Relaxed structures: Pbcn FeAl3Si2(001) on F-43m ZnTe(100)

1 cell of FeAl3Si2(001) on 2 of ZnTe(100), with [010] along [001]; the film is strained by +1.2% and +1.2% in the plane and −0.2% along its normal. The learned potential PET-MAD placed the film on the substrate, for up to three pairs of terminations. DFT then relaxed up to 6 Å on each side of the interface, with the rest of the substrate held and the rest of the film rigid, and the same atoms of each slab alone.

The interface (18 Al, 6 Fe, 12 Si, 12 Te and 12 Zn atoms), relaxed in r2SCAN+rVV10:
60
Lattice="4.303 4.303 0 -4.303 4.303 0 0 0 44.8" pbc="T T F"
Zn -0.003 0.005 6.876
Te 0.002 2.439 6.924
Te 0.004 6.177 6.92
Zn -2.15 2.154 8.515
Zn -2.147 6.455 8.513
Te -2.165 4.304 10.051
Te 2.165 4.303 10.05
Zn 0 0 11.575
Zn 0 4.303 11.575
Te 0 2.151 13.097
Te 0 6.455 13.097
Zn -2.151 2.151 14.618
Zn 2.151 2.151 14.618
Te -2.151 4.303 16.139
Te 2.151 4.303 16.139
Zn 0 0 17.661
Zn 0 4.303 17.661
Te 0.007 2.155 19.165
Te -0.005 6.448 19.191
Zn -2.131 2.137 20.681
Zn 2.132 2.153 20.707
Te -2.15 4.28 22.202
Te 2.188 4.313 22.236
Zn -0.047 4.451 23.851
Al 0.08 8.128 23.891
Al 0.877 2.115 25.278
Al 2.15 5.167 25.306
Si -0.853 6.354 25.323
Si -2.127 3.34 25.628
Fe -0.043 4.251 26.285
Fe -0.026 8.551 26.258
Si -0.75 2.071 27.245
Si 2.094 3.473 27.218
Al -2.209 5.215 27.375
Al 0.775 6.361 27.358
Al -0.091 4.211 28.642
Al -0.094 8.5 28.636
Al -1.067 2.044 29.912
Al 2.023 3.243 29.907
Si -2.284 4.931 30.08
Si 0.62 6.337 30.079
Fe -0.147 4.175 30.969
Fe 4.157 4.175 30.97
Si 0.621 2.035 31.862
Si 2.021 4.926 31.86
Al -2.281 3.242 32.028
Al -1.068 6.351 32.029
Al -0.101 4.218 33.317
Al 4.183 4.228 33.286
Al 0.927 2.072 34.556
Al 2.089 5.223 34.593
Si -2.218 3.549 34.752
Si -0.766 6.437 34.773
Fe -0.007 4.292 35.638
Fe 4.292 4.305 35.568
Si -0.822 2.217 36.428
Si 2.068 3.479 36.468
Al -2.121 5.171 36.714
Al 0.86 6.418 36.731
Al 4.001 4.44 37.953

The slab of F-43m ZnTe(100) alone (12 Te and 12 Zn atoms), relaxed in r2SCAN+rVV10:
24
Lattice="4.303 4.303 0 -4.303 4.303 0 0 0 28.8" pbc="T T F"
Zn -0.003 0.005 6.662
Te 0.002 2.439 6.71
Te 0.004 6.177 6.706
Zn -2.15 2.154 8.301
Zn -2.147 6.455 8.299
Te -2.165 4.304 9.837
Te 2.165 4.303 9.836
Zn 0 0 11.361
Zn 0 4.303 11.361
Te 0 2.151 12.883
Te 0 6.455 12.883
Zn -2.151 2.151 14.404
Zn 2.151 2.151 14.404
Te -2.151 4.303 15.925
Te 2.151 4.303 15.925
Zn 0 0 17.447
Zn 0 4.303 17.447
Te -0.004 2.164 18.964
Te -0.002 6.44 18.965
Zn 2.148 2.148 20.508
Zn 2.149 6.453 20.512
Te -2.437 4.302 22.099
Zn -0.003 4.3 22.138
Te 2.43 4.298 22.098

The strained slab of Pbcn FeAl3Si2(001) alone (18 Al, 6 Fe and 12 Si atoms), relaxed in r2SCAN+rVV10:
36
Lattice="4.303 4.303 0 -4.303 4.303 0 0 0 28" pbc="T T F"
Al 0.158 8.217 6.978
Al 0.852 2.161 8.268
Al 2.09 5.12 8.274
Si -2.077 3.401 8.52
Si -0.863 6.35 8.501
Fe -0.028 4.259 9.336
Fe -0.024 8.563 9.366
Si -0.759 2.057 10.227
Si 2.123 3.497 10.216
Al -2.226 5.148 10.396
Al 0.881 6.372 10.382
Al -0.082 4.19 11.66
Al -0.079 8.46 11.674
Al -1.052 2.005 12.941
Al 2.038 3.204 12.936
Si -2.269 4.892 13.11
Si 0.634 6.297 13.109
Fe -0.133 4.135 13.999
Fe -0.132 8.438 13.999
Si 0.636 1.996 14.891
Si 2.036 4.886 14.89
Al -2.267 3.203 15.057
Al -1.054 6.311 15.058
Al -0.086 4.178 16.347
Al -0.105 8.491 16.315
Al 0.942 2.032 17.585
Al 2.104 5.183 17.623
Si -2.203 3.51 17.781
Si -0.751 6.397 17.803
Fe 0.004 8.569 18.597
Fe 0.008 4.252 18.667
Si -0.807 2.178 19.458
Si 2.083 3.44 19.497
Al -2.106 5.132 19.743
Al 0.875 6.378 19.761
Al 4.016 4.401 20.982

The interface (18 Al, 6 Fe, 12 Si, 12 Te and 12 Zn atoms), relaxed in r2SCAN+rVV10:
60
Lattice="4.303 4.303 0 -4.303 4.303 0 0 0 44.8" pbc="T T F"
Zn -0.003 0.005 7.243
Te 0.002 2.439 7.291
Te 0.004 6.177 7.287
Zn -2.15 2.154 8.882
Zn -2.147 6.455 8.88
Te -2.165 4.304 10.418
Te 2.165 4.303 10.417
Zn 0 0 11.942
Zn 0 4.303 11.942
Te 0 2.151 13.464
Te 0 6.455 13.464
Zn -2.151 2.151 14.985
Zn 2.151 2.151 14.985
Te -2.151 4.303 16.506
Te 2.151 4.303 16.506
Zn 0 0 18.028
Zn 0 4.303 18.028
Te -0.004 6.465 19.514
Te -0.017 2.156 19.58
Zn -2.111 6.333 21.042
Zn 2.084 6.366 21.078
Te 2.052 4.237 22.596
Te -2.05 4.258 22.611
Zn 0.034 3.13 24.097
Al 2.824 5.362 24.833
Al -2.841 5.425 24.858
Al -0.009 6.083 26.167
Al -1.375 3.249 26.26
Si 1.302 3.214 26.407
Si 4.283 4.316 26.526
Fe 2.139 5.235 27.237
Fe -2.236 5.287 27.235
Si -2.952 3.027 28.202
Si -0.071 4.547 28.185
Al -0.081 1.916 28.283
Al 3.002 3.017 28.339
Al -2.301 5.183 29.595
Al 2.088 5.159 29.6
Al -0.131 4.209 30.869
Al 1.082 7.312 30.874
Si -0.134 1.594 31.042
Si 2.769 2.999 31.041
Fe -2.301 5.14 31.931
Fe 2.003 5.14 31.932
Si -1.533 3.001 32.824
Si -0.132 5.891 32.822
Al 1.081 3.013 32.991
Al 4.171 4.208 32.99
Al -2.267 5.176 34.26
Al 2.041 5.178 34.264
Al -1.246 3.044 35.502
Al -0.098 6.196 35.5
Si -0.074 0.203 35.687
Si 1.371 3.07 35.687
Fe -2.16 5.242 36.572
Fe 2.104 5.285 36.576
Si -3.004 3.124 37.333
Si -0.019 4.44 37.335
Al -0.014 1.851 37.597
Al 3.013 3.123 37.601

The strained slab of Pbcn FeAl3Si2(001) alone (18 Al, 6 Fe and 12 Si atoms), relaxed in r2SCAN+rVV10:
36
Lattice="4.303 4.303 0 -4.303 4.303 0 0 0 25.92" pbc="T T F"
Al 2.505 5.077 6.585
Al -2.679 5.526 6.572
Al -1.316 3.209 7.822
Al 0 6.166 7.876
Si 1.269 3.235 8.092
Si 0.001 0.095 8.244
Fe -2.212 5.299 9.001
Fe 2.131 5.266 9.034
Si -2.889 3.078 9.878
Si -0.08 4.554 9.865
Al -0.091 1.945 10.045
Al 2.994 3.065 10.049
Al -2.288 5.215 11.325
Al 2.056 5.199 11.337
Al -0.154 4.23 12.599
Al 1.059 7.333 12.604
Si -0.158 1.615 12.773
Si 2.746 3.02 12.772
Fe -2.324 5.161 13.662
Fe 1.98 5.161 13.663
Si -1.556 3.022 14.554
Si -0.155 5.912 14.553
Al 1.058 3.034 14.722
Al 4.148 4.229 14.721
Al -2.29 5.197 15.991
Al 2.017 5.199 15.995
Al -1.269 3.065 17.232
Al -0.121 6.217 17.231
Si -0.097 0.224 17.418
Si 1.347 3.091 17.418
Fe -2.183 5.263 18.303
Fe 2.08 5.305 18.307
Si -3.027 3.145 19.064
Si -0.043 4.461 19.066
Al -0.037 1.871 19.328
Al 2.99 3.144 19.332

The interface (18 Al, 6 Fe, 12 Si, 12 Te and 12 Zn atoms), relaxed in r2SCAN+rVV10:
60
Lattice="4.303 4.303 0 -4.303 4.303 0 0 0 46.08" pbc="T T F"
Te 0.006 6.438 6.71
Zn -1.569 6.461 8.637
Zn 1.576 6.464 8.642
Te -2.152 4.312 10.033
Te 2.153 4.307 10.031
Zn 0 0.021 11.572
Zn 0.001 4.281 11.569
Te 0 2.151 13.083
Te 0 6.455 13.083
Zn -2.151 2.151 14.604
Zn 2.151 2.151 14.604
Te -2.151 4.303 16.126
Te 2.151 4.303 16.126
Zn 0 0 17.647
Zn 0 4.303 17.647
Te 0 2.151 19.168
Te 0 6.455 19.168
Zn 2.138 2.184 20.69
Zn 2.168 6.423 20.676
Te -2.185 4.293 22.159
Te 2.197 4.312 22.252
Zn -0.053 4.604 23.625
Zn 0.073 8.29 23.815
Te 0.208 2.237 25.034
Al -0.067 6.311 25.387
Al -3.671 4.339 26.605
Al 1.98 3.287 26.72
Si -1.188 4.525 26.962
Si 1.906 5.811 27.027
Fe -0.301 2.379 27.703
Fe -0.297 6.644 27.782
Si 3.349 4.5 28.642
Si -2.481 5.891 28.645
Al 0.609 4.454 28.801
Al -2.488 3.277 28.869
Al -0.336 2.297 30.078
Al -0.357 6.568 30.096
Al 2.999 4.428 31.356
Al -2.516 5.628 31.351
Si -2.52 3.012 31.524
Si 0.383 4.418 31.524
Fe -0.384 2.256 32.413
Fe -0.383 6.559 32.414
Si 1.785 3.007 33.305
Si -3.918 4.42 33.306
Al -1.304 4.432 33.473
Al 1.785 5.626 33.472
Al -0.356 6.612 34.73
Al -0.337 2.299 34.762
Al 1.853 3.304 36.038
Al -3.612 4.456 36
Si -1.002 4.518 36.217
Si 1.849 5.933 36.196
Fe -0.247 6.69 37.012
Fe -0.243 2.373 37.082
Si 3.245 4.601 37.873
Si -2.471 5.863 37.912
Al -2.357 3.252 38.158
Al 0.624 4.499 38.175
Al -0.538 6.824 39.397

The slab of F-43m ZnTe(100) alone (12 Te and 12 Zn atoms), relaxed in r2SCAN+rVV10:
24
Lattice="4.303 4.303 0 -4.303 4.303 0 0 0 32" pbc="T T F"
Te 0.006 6.438 6.583
Zn -1.569 6.461 8.51
Zn 1.576 6.464 8.515
Te -2.152 4.312 9.905
Te 2.153 4.307 9.903
Zn 0 0.021 11.444
Zn 0.001 4.281 11.441
Te 0 2.151 12.956
Te 0 6.455 12.956
Zn -2.151 2.151 14.477
Zn 2.151 2.151 14.477
Te -2.151 4.303 15.998
Te 2.151 4.303 15.998
Zn 0 0 17.52
Zn 0 4.303 17.52
Te 0 2.151 19.041
Te 0 6.455 19.041
Zn -2.13 6.452 20.557
Zn 2.129 6.452 20.558
Te -2.152 4.301 22.094
Te 2.151 4.3 22.094
Zn 0 0.579 23.503
Zn 0 3.717 23.502
Te -0.012 2.148 25.428
